Relaxed structures from a DFT study of Mo(C6H6)2 adsorbed on Si(100)-(2×1), with one OH and one H on each dimer, and every OH on the same side of the row

They can include metastable forms and reference structures, such as a clean host or a free molecule. Learned potentials proposed many of the starting structures, and made any amorphous part.

A slab (C12H36MoO4Si56), relaxed in r2SCAN+rVV10 with the first 32 atoms held:
109
Lattice="10.8715 0 0 0 10.8715 0 0 0 32" pbc="T T F"
H 0.806 0.806 5.006
H 6.239 0.804 5
H 1.912 1.912 5.006
H 7.35 1.914 5
H 3.524 3.524 5.006
H 8.957 3.522 5
H 4.63 4.63 5.006
H 10.068 4.632 5
H 0.804 6.239 5
H 6.242 6.242 5.006
H 7.348 7.348 5.006
H 1.914 7.35 5
H 3.522 8.957 5
H 8.959 8.959 5.006
H 4.632 10.068 5
H 10.066 10.066 5.006
Si 0 0 5.928
Si 5.436 0 5.928
Si 2.718 2.718 5.928
Si 8.154 2.718 5.928
Si 0 5.436 5.928
Si 5.436 5.436 5.928
Si 2.718 8.154 5.928
Si 8.154 8.154 5.928
Si 4.077 1.359 7.287
Si 9.513 1.359 7.287
Si 1.359 4.077 7.287
Si 6.795 4.077 7.287
Si 4.077 6.795 7.287
Si 9.513 6.795 7.287
Si 1.359 9.513 7.287
Si 6.795 9.513 7.287
Si 8.13 0.021 8.646
Si 5.454 2.688 8.642
Si 10.851 2.743 8.645
Si 8.181 5.422 8.643
Si 2.693 5.457 8.644
Si 0.013 8.128 8.645
Si 5.415 8.178 8.645
Si 2.748 10.854 8.643
Si 1.372 1.368 9.919
Si 4.066 4.063 9.916
Si 6.806 6.807 9.926
Si 9.498 9.501 9.928
Si 6.788 1.351 10.082
Si 9.519 4.087 10.079
Si 1.351 6.792 10.079
Si 4.085 9.52 10.082
Si 5.464 5.4 11.201
Si 0.034 10.84 11.206
Si 2.713 2.723 11.272
Si 8.138 8.165 11.289
Si 8.156 2.719 11.453
Si 0.002 5.437 11.499
Si 2.721 8.151 11.456
Si 5.442 10.865 11.506
Si 9.601 1.27 12.636
Si 4.162 6.696 12.635
Si 4.01 1.429 12.743
Si 6.733 4.133 12.721
Si 1.301 9.57 12.726
Si 1.423 4.016 12.782
Si 9.442 6.867 12.751
Si 6.849 9.448 12.818
Si 2.21 0.5 13.941
Si 0.466 2.178 13.928
Si 4.938 3.226 13.946
Si 3.25 4.966 13.948
Si 7.644 5.926 13.945
Si 8.692 10.415 13.947
Si 5.88 7.596 13.955
Si 10.374 8.667 13.95
H 5.317 2.866 15.347
H 8.004 5.53 15.342
H 2.55 0.138 15.351
O 10.689 2.446 15.449
O 5.156 7.794 15.435
H 10.752 8.314 15.354
O 8.356 0.128 15.469
O 2.871 5.496 15.477
H 8.937 0.854 15.732
H 3.438 6.22 15.777
H 5.303 10.614 15.924
H 0.353 2.953 16.067
H 5.617 8.234 16.181
H 8.036 8.024 16.323
C 5.213 10.621 17.005
H 3.634 9.132 17.055
H 6.773 1.224 17.275
H 6.417 6.458 17.427
C 7.862 8.082 17.393
C 4.267 9.781 17.648
H 9.242 9.726 17.671
C 6.04 0.602 17.771
C 6.947 7.195 18.018
C 8.564 9.039 18.161
Mo 6.342 9.351 18.548
C 4.153 9.79 19.058
C 5.92 0.616 19.183
C 6.73 7.27 19.415
H 3.437 9.141 19.548
C 8.355 9.105 19.561
H 6.564 1.256 19.773
C 4.979 10.645 19.826
H 6.024 6.601 19.891
C 7.438 8.224 20.186
H 8.878 9.848 20.15
H 4.904 10.644 20.907
H 7.265 8.292 21.254

A slab (C12H36MoO4Si56), relaxed in r2SCAN+rVV10 with the first 32 atoms held:
109
Lattice="10.8715 0 0 0 10.8715 0 0 0 32" pbc="T T F"
H 0.806 0.806 5.006
H 6.239 0.804 5
H 1.912 1.912 5.006
H 7.35 1.914 5
H 3.524 3.524 5.006
H 8.957 3.522 5
H 4.63 4.63 5.006
H 10.068 4.632 5
H 0.804 6.239 5
H 6.242 6.242 5.006
H 7.348 7.348 5.006
H 1.914 7.35 5
H 3.522 8.957 5
H 8.959 8.959 5.006
H 4.632 10.068 5
H 10.066 10.066 5.006
Si 0 0 5.928
Si 5.436 0 5.928
Si 2.718 2.718 5.928
Si 8.154 2.718 5.928
Si 0 5.436 5.928
Si 5.436 5.436 5.928
Si 2.718 8.154 5.928
Si 8.154 8.154 5.928
Si 4.077 1.359 7.287
Si 9.513 1.359 7.287
Si 1.359 4.077 7.287
Si 6.795 4.077 7.287
Si 4.077 6.795 7.287
Si 9.513 6.795 7.287
Si 1.359 9.513 7.287
Si 6.795 9.513 7.287
Si 8.133 0.025 8.646
Si 5.466 2.701 8.642
Si 10.847 2.739 8.645
Si 8.171 5.407 8.642
Si 2.697 5.461 8.644
Si 0.027 8.141 8.643
Si 5.411 8.176 8.644
Si 2.731 10.846 8.644
Si 1.344 1.347 9.927
Si 4.091 4.087 9.917
Si 6.785 6.783 9.917
Si 9.524 9.526 9.926
Si 6.803 1.368 10.082
Si 9.505 4.07 10.081
Si 1.365 6.807 10.078
Si 4.069 9.51 10.079
Si 2.754 2.688 11.201
Si 8.182 8.121 11.203
Si 10.857 0.012 11.289
Si 5.431 5.443 11.271
Si 8.16 2.713 11.505
Si 0.002 5.44 11.451
Si 2.72 8.156 11.498
Si 5.44 10.87 11.456
Si 1.449 3.99 12.629
Si 6.881 9.417 12.638
Si 4.019 1.418 12.723
Si 6.729 4.149 12.743
Si 9.452 6.854 12.722
Si 9.568 1.298 12.816
Si 4.142 6.737 12.781
Si 1.289 9.586 12.751
Si 2.221 0.516 13.947
Si 0.541 2.266 13.94
Si 4.928 3.219 13.938
Si 3.184 4.897 13.922
Si 7.656 5.947 13.946
Si 5.968 7.686 13.948
Si 10.362 8.648 13.947
Si 8.601 10.319 13.957
H 5.264 2.859 15.349
H 8.033 5.588 15.348
H 10.72 8.256 15.346
H 2.599 0.167 15.352
O 2.532 5.159 15.443
O 7.883 10.521 15.439
O 0.21 2.856 15.46
O 5.585 8.21 15.477
H 0.794 3.582 15.718
H 6.154 8.929 15.786
H 8.047 2.5 15.86
H 3.068 5.659 16.065
H 8.339 0.11 16.174
H 10.763 10.791 16.33
C 7.945 2.53 16.94
H 6.368 1.04 17.008
H 9.498 4.015 17.193
C 10.584 -0.001 17.398
H 9.136 9.251 17.459
H 1.095 1.646 17.649
C 6.994 1.702 17.592
C 8.763 3.4 17.696
C 9.665 9.999 18.038
C 0.413 0.971 18.15
Mo 9.061 1.294 18.518
C 6.868 1.74 19
C 8.63 3.444 19.105
C 9.442 10.104 19.431
C 0.197 1.067 19.547
H 6.15 1.1 19.498
H 9.268 4.098 19.687
C 7.686 2.613 19.758
H 8.732 9.447 19.918
H 0.72 1.821 20.123
C 10.147 0.201 20.187
H 7.602 2.635 20.838
H 9.969 0.293 21.251

A slab (C12H36MoO4Si56), relaxed in r2SCAN+rVV10 with the first 32 atoms held:
109
Lattice="10.8715 0 0 0 10.8715 0 0 0 32" pbc="T T F"
H 0.806 0.806 5.006
H 6.239 0.804 5
H 1.912 1.912 5.006
H 7.35 1.914 5
H 3.524 3.524 5.006
H 8.957 3.522 5
H 4.63 4.63 5.006
H 10.068 4.632 5
H 0.804 6.239 5
H 6.242 6.242 5.006
H 7.348 7.348 5.006
H 1.914 7.35 5
H 3.522 8.957 5
H 8.959 8.959 5.006
H 4.632 10.068 5
H 10.066 10.066 5.006
Si 0 0 5.928
Si 5.436 0 5.928
Si 2.718 2.718 5.928
Si 8.154 2.718 5.928
Si 0 5.436 5.928
Si 5.436 5.436 5.928
Si 2.718 8.154 5.928
Si 8.154 8.154 5.928
Si 4.077 1.359 7.287
Si 9.513 1.359 7.287
Si 1.359 4.077 7.287
Si 6.795 4.077 7.287
Si 4.077 6.795 7.287
Si 9.513 6.795 7.287
Si 1.359 9.513 7.287
Si 6.795 9.513 7.287
Si 8.131 0.024 8.644
Si 5.458 2.698 8.643
Si 10.85 2.738 8.646
Si 8.181 5.407 8.641
Si 2.696 5.459 8.643
Si 0.024 8.133 8.643
Si 5.412 8.178 8.641
Si 2.732 10.856 8.648
Si 1.351 1.361 9.939
Si 4.076 4.077 9.921
Si 6.795 6.79 9.907
Si 9.516 9.517 9.92
Si 6.798 1.364 10.079
Si 9.515 4.069 10.084
Si 1.359 6.795 10.079
Si 4.073 9.517 10.074
Si 2.726 2.718 11.249
Si 5.45 5.428 11.232
Si 8.168 8.133 11.218
Si 10.862 10.868 11.263
Si 5.436 0.004 11.466
Si 8.164 2.706 11.49
Si 0.01 5.426 11.476
Si 2.72 8.156 11.474
Si 4.016 1.43 12.732
Si 1.437 4.006 12.737
Si 6.735 4.146 12.723
Si 4.155 6.723 12.707
Si 9.446 6.849 12.714
Si 6.866 9.426 12.678
Si 1.293 9.579 12.733
Si 9.573 1.276 12.772
Si 2.222 0.502 13.943
Si 4.942 3.229 13.938
Si 3.228 4.948 13.948
Si 7.652 5.941 13.935
Si 5.94 7.655 13.925
Si 10.371 8.635 13.93
Si 0.503 2.225 13.974
Si 8.626 10.313 13.953
H 2.608 0.113 15.335
H 5.325 2.864 15.337
H 8.018 5.582 15.339
H 10.722 8.249 15.332
O 0.028 2.702 15.483
O 2.767 5.403 15.483
O 5.451 8.095 15.459
O 8.007 10.544 15.489
H 3.353 6.037 15.908
H 6.02 8.752 15.876
H 0.053 0.063 16.043
H 2.827 2.671 16.21
H 8.644 10.722 16.19
H 0.505 2.347 16.256
C 0.069 0.019 17.129
H 1.557 9.314 17.179
H 4.202 0.883 17.277
C 2.793 2.531 17.284
H 9.486 1.62 17.392
H 1.378 4.139 17.588
C 0.929 9.968 17.771
C 10.12 0.895 17.892
C 3.583 1.526 17.889
C 1.971 3.373 18.072
Mo 1.414 1.186 18.552
C 0.973 9.922 19.185
C 10.163 0.841 19.306
C 3.558 1.37 19.296
C 1.94 3.209 19.476
H 1.646 9.235 19.683
H 4.155 0.597 19.765
H 9.551 1.514 19.893
C 0.154 10.791 19.95
C 2.739 2.211 20.088
H 1.305 3.843 20.083
H 0.206 10.766 21.032
H 2.709 2.078 21.163

A slab (C12H36MoO4Si56), relaxed in r2SCAN+rVV10 with the first 32 atoms held:
109
Lattice="10.8715 0 0 0 10.8715 0 0 0 32" pbc="T T F"
H 0.806 0.806 5.006
H 6.239 0.804 5
H 1.912 1.912 5.006
H 7.35 1.914 5
H 3.524 3.524 5.006
H 8.957 3.522 5
H 4.63 4.63 5.006
H 10.068 4.632 5
H 0.804 6.239 5
H 6.242 6.242 5.006
H 7.348 7.348 5.006
H 1.914 7.35 5
H 3.522 8.957 5
H 8.959 8.959 5.006
H 4.632 10.068 5
H 10.066 10.066 5.006
Si 0 0 5.928
Si 5.436 0 5.928
Si 2.718 2.718 5.928
Si 8.154 2.718 5.928
Si 0 5.436 5.928
Si 5.436 5.436 5.928
Si 2.718 8.154 5.928
Si 8.154 8.154 5.928
Si 4.077 1.359 7.287
Si 9.513 1.359 7.287
Si 1.359 4.077 7.287
Si 6.795 4.077 7.287
Si 4.077 6.795 7.287
Si 9.513 6.795 7.287
Si 1.359 9.513 7.287
Si 6.795 9.513 7.287
Si 8.133 0.021 8.642
Si 5.451 2.701 8.647
Si 10.851 2.741 8.641
Si 8.177 5.414 8.644
Si 2.696 5.458 8.644
Si 0.028 8.125 8.642
Si 5.415 8.175 8.641
Si 2.742 10.851 8.644
Si 1.365 1.367 9.921
Si 4.068 4.081 9.934
Si 6.792 6.793 9.921
Si 9.517 9.506 9.911
Si 6.794 1.361 10.072
Si 9.521 4.079 10.077
Si 1.364 6.791 10.086
Si 4.081 9.51 10.077
Si 5.44 5.434 11.249
Si 8.17 8.14 11.232
Si 0.02 10.853 11.22
Si 2.713 2.719 11.262
Si 8.161 2.715 11.461
Si 0.014 5.424 11.486
Si 2.734 8.145 11.481
Si 5.443 10.867 11.469
Si 9.592 1.271 12.683
Si 4.018 1.422 12.721
Si 6.738 4.139 12.716
Si 4.157 6.723 12.75
Si 9.452 6.854 12.722
Si 6.881 9.437 12.706
Si 1.306 9.579 12.718
Si 1.429 4.008 12.775
Si 2.224 0.505 13.934
Si 0.475 2.183 13.95
Si 4.959 3.201 13.933
Si 7.655 5.93 13.932
Si 5.959 7.661 13.948
Si 10.381 8.653 13.917
Si 8.669 10.366 13.927
Si 3.263 4.912 13.982
H 2.605 0.143 15.334
H 5.33 2.831 15.332
H 8.013 5.538 15.329
H 10.771 8.273 15.309
O 10.709 2.442 15.47
O 5.509 8.113 15.485
O 8.178 10.778 15.467
O 3.004 5.179 15.592
H 0.089 5.513 15.76
H 8.681 0.62 15.875
H 2.448 5.9 15.929
H 2.701 8.334 15.863
H 6.004 8.846 15.865
H 0.288 3.046 16.07
H 9.297 7.116 16.702
C 0 5.629 16.837
H 0.899 9.803 16.792
C 2.514 8.358 16.932
H 1.596 4.221 17.317
C 9.92 6.533 17.367
H 4.074 6.927 17.389
C 1.505 9.2 17.457
C 0.826 4.875 17.715
C 3.304 7.567 17.801
Mo 1.093 7.081 18.224
C 9.795 6.689 18.768
C 1.292 9.26 18.855
C 0.693 5.026 19.117
H 9.08 7.397 19.17
C 3.085 7.62 19.198
H 0.516 9.9 19.257
C 10.614 5.934 19.643
C 2.083 8.471 19.726
H 1.335 4.463 19.784
H 3.681 7.007 19.863
H 10.53 6.068 20.715
H 1.907 8.503 20.794

A slab (C12H36MoO4Si56), relaxed in r2SCAN+rVV10 with the first 32 atoms held:
109
Lattice="10.8715 0 0 0 10.8715 0 0 0 32" pbc="T T F"
H 0.806 0.806 5.006
H 6.239 0.804 5
H 1.912 1.912 5.006
H 7.35 1.914 5
H 3.524 3.524 5.006
H 8.957 3.522 5
H 4.63 4.63 5.006
H 10.068 4.632 5
H 0.804 6.239 5
H 6.242 6.242 5.006
H 7.348 7.348 5.006
H 1.914 7.35 5
H 3.522 8.957 5
H 8.959 8.959 5.006
H 4.632 10.068 5
H 10.066 10.066 5.006
Si 0 0 5.928
Si 5.436 0 5.928
Si 2.718 2.718 5.928
Si 8.154 2.718 5.928
Si 0 5.436 5.928
Si 5.436 5.436 5.928
Si 2.718 8.154 5.928
Si 8.154 8.154 5.928
Si 4.077 1.359 7.287
Si 9.513 1.359 7.287
Si 1.359 4.077 7.287
Si 6.795 4.077 7.287
Si 4.077 6.795 7.287
Si 9.513 6.795 7.287
Si 1.359 9.513 7.287
Si 6.795 9.513 7.287
Si 8.126 0.019 8.646
Si 5.462 2.689 8.64
Si 10.853 2.736 8.638
Si 8.169 5.419 8.642
Si 2.701 5.46 8.646
Si 0.022 8.142 8.643
Si 5.407 8.182 8.649
Si 2.744 10.843 8.647
Si 1.36 1.351 9.916
Si 4.087 4.071 9.915
Si 6.787 6.801 9.926
Si 9.512 9.52 9.93
Si 6.763 1.326 10.086
Si 9.509 4.072 10.058
Si 1.388 6.834 10.071
Si 4.075 9.513 10.103
Si 2.757 2.675 11.222
Si 5.432 5.433 11.244
Si 8.15 8.158 11.246
Si 0.016 10.866 11.252
Si 8.143 2.685 11.43
Si 0.025 5.455 11.403
Si 2.723 8.185 11.535
Si 5.406 10.856 11.544
Si 1.463 4.031 12.604
Si 9.569 1.293 12.699
Si 6.725 4.093 12.674
Si 9.481 6.849 12.668
Si 3.921 1.388 12.815
Si 4.178 6.734 12.77
Si 6.866 9.416 12.786
Si 1.3 9.658 12.801
Si 0.437 2.36 13.861
Si 4.931 3.21 13.92
Si 3.209 4.913 13.912
Si 7.758 5.817 13.858
Si 10.374 8.629 13.917
Si 6.085 7.506 13.982
Si 8.688 10.359 13.958
Si 2.091 0.604 14.198
H 3.787 9.513 14.339
O 10.699 3.115 15.234
H 5.324 2.904 15.337
H 8.132 5.45 15.256
H 10.707 8.197 15.31
H 0.238 3.969 15.405
C 3.822 9.587 15.42
H 5.258 0.346 15.504
O 2.62 5.244 15.451
O 5.991 7.547 15.635
O 8.378 10.764 15.554
H 7.985 0.76 15.683
H 3.119 1.456 15.82
H 2.284 8.123 15.807
H 3.248 5.709 16.012
H 5.507 8.242 16.092
C 4.689 10.488 16.066
H 10.496 1.196 16.345
C 3.029 8.752 16.282
Mo 2.54 0.089 16.686
H 10.652 9.66 16.951
C 0.356 0.874 17.068
H 1.241 2.818 17.235
C 0.47 10.368 17.384
C 3.704 8.254 17.498
C 4.668 10.441 17.491
C 1.258 1.8 17.594
H 3.558 7.232 17.831
H 5.221 0.335 18.022
C 4.54 9.106 18.109
C 2.288 1.376 18.485
C 1.305 10.008 18.497
H 1.329 8.981 18.84
H 2.996 2.086 18.883
C 2.182 0.054 19.039
H 5.142 8.842 18.971
H 2.877 10.61 19.808
